Relaxed crystal structures

Ca2MnWO6 (R3), relaxed in r2SCAN+U:
{"group": "R3", "cell": {"a": 5.558, "c": 13.854}, "sites": [["Ca", "3a", 0, 0, 0], ["Ca", "3a", 0, 0, 0.4999], ["Mn", "3a", 0, 0, 0.2326], ["W", "3a", 0, 0, 0.7256], ["O", "9b", 0.0129, 0.4181, 0.4625], ["O", "9b", 0.0888, 0.7212, 0.3034]]}

BaMn(CO3)2 (R-3), relaxed in r2SCAN+U:
{"group": "R-3", "cell": {"a": 5.104, "c": 17.263}, "sites": [["Ba", "3a", 0, 0, 0], ["Mn", "3b", 0, 0, 0.5], ["C", "6c", 0, 0, 0.2417], ["O", "18f", 0.193, -0.0919, 0.2436]]}

MgMnP2O6 (P312), relaxed in r2SCAN+U:
{"group": "P312", "cell": {"a": 4.996, "c": 5.468}, "sites": [["Mn", "1c", "1/3", "2/3", 0], ["Mg", "1e", "2/3", "1/3", 0], ["P", "2g", 0, 0, 0.3003], ["O", "6l", 0.3013, 0.0136, 0.2182]]}

ZnMn(CO3)2 (R-3), relaxed in r2SCAN+U:
{"group": "R-3", "cell": {"a": 4.715, "c": 15.313}, "sites": [["Zn", "3a", 0, 0, 0], ["Mn", "3b", 0, 0, 0.5], ["C", "6c", 0, 0, 0.2531], ["O", "18f", 0.277, 0.0088, 0.2525]]}

MgMn(CO3)2 (P2/c), relaxed in r2SCAN+U:
{"group": "P2/c", "cell": {"a": 5.782, "b": 4.712, "c": 7.47, "beta": 105.27}, "sites": [["Mg", "2a", 0, 0, 0], ["Mn", "2b", 0.5, 0.5, 0], ["C", "2f", 0.5, 0.0031, 0.25], ["C", "2e", 0, 0.5046, 0.25], ["O", "2f", 0.5, 0.2756, 0.25], ["O", "2e", 0, 0.2315, 0.25], ["O", "4g", 0.6445, 0.8685, 0.3829], ["O", "4g", 0.1285, 0.3573, 0.8896]]}

MgMn(CO3)2 (R32), relaxed in r2SCAN+U:
{"group": "R32", "cell": {"a": 4.708, "c": 30.626}, "sites": [["Mg", "6c", 0, 0, 0.3732], ["Mn", "6c", 0, 0, 0.123], ["C", "3a", 0, 0, 0], ["C", "3b", 0, 0, 0.5], ["C", "6c", 0, 0, 0.253], ["O", "9d", 0.2732, 0, 0], ["O", "9e", 0.2728, 0, 0.5], ["O", "18f", 0.7194, 0.984, 0.2528]]}
